Relaxed structures: Fm-3m ZrO2(110) on Pnma GdAlO3(100)

2 cells of ZrO2(110) on 1 of GdAlO3(100), with [001] along [001]; the film is strained by +3.0% and +2.6% in the plane and −2.1% along its normal. The learned potential PET-MAD placed the film on the substrate, for up to three pairs of terminations. DFT then relaxed up to 6 Å on each side of the interface, with the rest of the substrate held and the rest of the film rigid, and the same atoms of each slab alone.

The interface (14 Al, 14 Gd, 86 O and 22 Zr atoms), relaxed in r2SCAN+rVV10:
136
Lattice="5.2143 0 0 0 7.4027 0 0 0 50.4" pbc="T T F"
O 3.56 0.119 6.548
O 3.559 3.584 6.545
Gd 2.772 5.554 7.228
O 0.436 1.851 7.279
Al 5.09 0.094 7.546
Al 5.089 3.608 7.544
O 4.982 5.552 7.502
Gd 2.644 1.854 7.605
O 1.509 3.995 8.489
O 1.51 7.107 8.49
O 4.163 0.312 9.092
O 4.161 3.387 9.09
Gd 0.113 5.552 9.826
O 2.172 1.851 9.986
Al 2.604 0.015 10.081
Al 2.604 3.687 10.082
O 3.027 5.552 10.163
Gd 5.171 1.851 10.387
O 1.098 4.015 11.2
O 1.098 7.088 11.2
O 3.677 0.315 11.653
O 3.678 3.385 11.651
Gd 2.558 5.552 12.517
Al 0 0 12.733
O 0.397 1.851 12.651
Al 0 3.701 12.733
O 4.817 5.552 12.814
Gd 2.657 1.851 12.948
O 1.489 4.001 13.863
O 1.489 7.103 13.863
O 4.096 0.3 14.242
O 4.096 3.401 14.242
Gd 0.05 5.552 15.156
O 2.21 1.851 15.29
Al 2.607 0 15.372
Al 2.607 3.701 15.372
O 3.004 5.552 15.453
Gd 5.165 1.851 15.587
O 1.118 4.001 16.502
O 1.118 7.103 16.502
O 3.725 0.3 16.881
O 3.725 3.401 16.881
Gd 2.558 5.552 17.796
O 0.397 1.851 17.929
Al 0 0 18.011
Al 0 3.701 18.011
O 4.817 5.552 18.093
Gd 2.657 1.851 18.226
O 1.507 3.993 19.117
O 1.506 7.111 19.116
O 4.104 0.28 19.557
O 4.105 3.421 19.556
Gd 0.032 5.551 20.385
O 2.241 1.85 20.565
Al 2.602 3.71 20.684
Al 2.6 7.393 20.682
O 2.99 5.552 20.782
Gd 5.17 1.85 20.866
O 1.059 3.969 21.672
O 1.053 7.136 21.672
O 3.633 0.261 22.328
O 3.637 3.438 22.325
Al 0.063 3.755 23.133
Al 0.056 7.345 23.137
O 0.233 1.853 23.184
Gd 2.593 5.556 23.242
O 4.822 5.548 23.324
Gd 2.547 1.842 23.742
O 1.478 3.826 24.275
O 1.463 7.281 24.267
O 3.06 1.681 25.872
O 2.809 5.567 26.048
O 0.508 1.914 26.293
O 0.276 5.62 26.251
Zr 1.338 3.879 26.366
Zr 1.396 7.397 26.367
Zr 4.117 1.869 27.731
Zr 4.013 5.593 27.745
O 2.646 0.032 27.927
O 2.626 3.66 27.87
O 5.171 0.026 27.955
O 5.14 3.759 27.954
O 3.167 1.876 29.641
O 3.114 5.543 29.647
O 0.578 1.877 29.699
Zr 1.566 3.727 29.749
O 0.562 5.579 29.732
Zr 1.552 0.026 29.756
O 0.211 0.019 31.444
O 2.844 0.019 31.444
Zr 4.135 1.872 31.444
O 0.211 3.721 31.444
O 2.844 3.721 31.444
Zr 4.135 5.573 31.444
Zr 1.528 0.021 33.203
O 0.236 1.87 33.203
O 2.819 1.87 33.203
Zr 1.528 3.722 33.203
O 0.236 5.571 33.203
O 2.819 5.572 33.203
O 0.211 0.019 34.963
O 2.844 0.019 34.962
Zr 4.135 1.872 34.963
O 0.211 3.721 34.963
O 2.844 3.721 34.962
Zr 4.135 5.573 34.963
Zr 1.528 0.021 36.722
O 0.236 1.87 36.722
O 2.819 1.87 36.722
Zr 1.528 3.722 36.722
O 0.236 5.571 36.722
O 2.819 5.572 36.722
O 0.211 0.019 38.481
O 2.844 0.019 38.481
Zr 4.135 1.872 38.481
O 0.211 3.721 38.481
O 2.844 3.721 38.481
Zr 4.135 5.573 38.481
Zr 1.564 0.034 40.121
Zr 1.564 3.735 40.121
O 0.621 1.877 40.153
O 0.621 5.578 40.153
O 3.179 1.861 40.321
O 3.179 5.562 40.321
O 2.376 0.015 42.068
O 4.919 0.02 42.126
O 2.376 3.717 42.068
O 4.919 3.721 42.126
Zr 3.768 1.87 42.373
Zr 3.768 5.571 42.373
Zr 1.098 0.019 43.593
Zr 1.098 3.721 43.593
O 0.003 1.871 43.92
O 2.436 1.869 43.883
O 0.003 5.572 43.92
O 2.436 5.57 43.883

The strained slab of Fm-3m ZrO2(110) alone (44 O and 22 Zr atoms), relaxed in r2SCAN+rVV10:
66
Lattice="5.2143 0 0 0 7.4027 0 0 0 32" pbc="T T F"
O 2.436 1.841 7.106
O 5.211 1.883 7.063
O 2.437 5.594 7.106
O 5.211 5.552 7.064
Zr 1.129 0.015 7.384
Zr 1.095 3.716 7.385
Zr 3.78 1.864 8.608
Zr 3.78 5.571 8.608
O 2.422 0.015 8.904
O 4.966 0.016 8.863
O 2.417 3.716 8.883
O 4.962 3.717 8.886
O 3.162 1.87 10.651
O 3.161 5.561 10.651
Zr 1.548 0.019 10.832
O 0.603 1.867 10.809
Zr 1.549 3.721 10.826
O 0.602 5.571 10.809
O 0.198 0.017 12.482
O 2.831 0.017 12.482
Zr 4.122 1.869 12.482
O 0.198 3.718 12.482
O 2.831 3.718 12.482
Zr 4.122 5.57 12.482
Zr 1.515 0.018 14.241
O 0.224 1.867 14.241
O 2.806 1.867 14.241
Zr 1.515 3.72 14.241
O 0.224 5.569 14.241
O 2.806 5.569 14.241
O 0.198 0.017 16.001
O 2.831 0.017 16
Zr 4.122 1.869 16.001
O 0.198 3.718 16.001
O 2.831 3.718 16
Zr 4.122 5.57 16.001
Zr 1.515 0.018 17.76
O 0.224 1.867 17.76
O 2.806 1.867 17.76
Zr 1.515 3.72 17.76
O 0.224 5.569 17.76
O 2.806 5.569 17.76
O 0.198 0.017 19.519
O 2.831 0.017 19.519
Zr 4.122 1.869 19.519
O 0.198 3.718 19.519
O 2.831 3.718 19.519
Zr 4.122 5.57 19.519
Zr 1.551 0.031 21.159
O 0.608 1.874 21.191
Zr 1.551 3.733 21.159
O 0.608 5.576 21.191
O 3.166 1.858 21.359
O 3.166 5.56 21.359
O 2.362 0.013 23.106
O 2.362 3.714 23.106
O 4.906 0.017 23.164
O 4.906 3.718 23.164
Zr 3.755 1.867 23.411
Zr 3.755 5.569 23.411
Zr 1.085 0.017 24.631
Zr 1.085 3.718 24.631
O 2.423 1.866 24.921
O 2.423 5.568 24.921
O 5.204 1.868 24.958
O 5.204 5.57 24.958
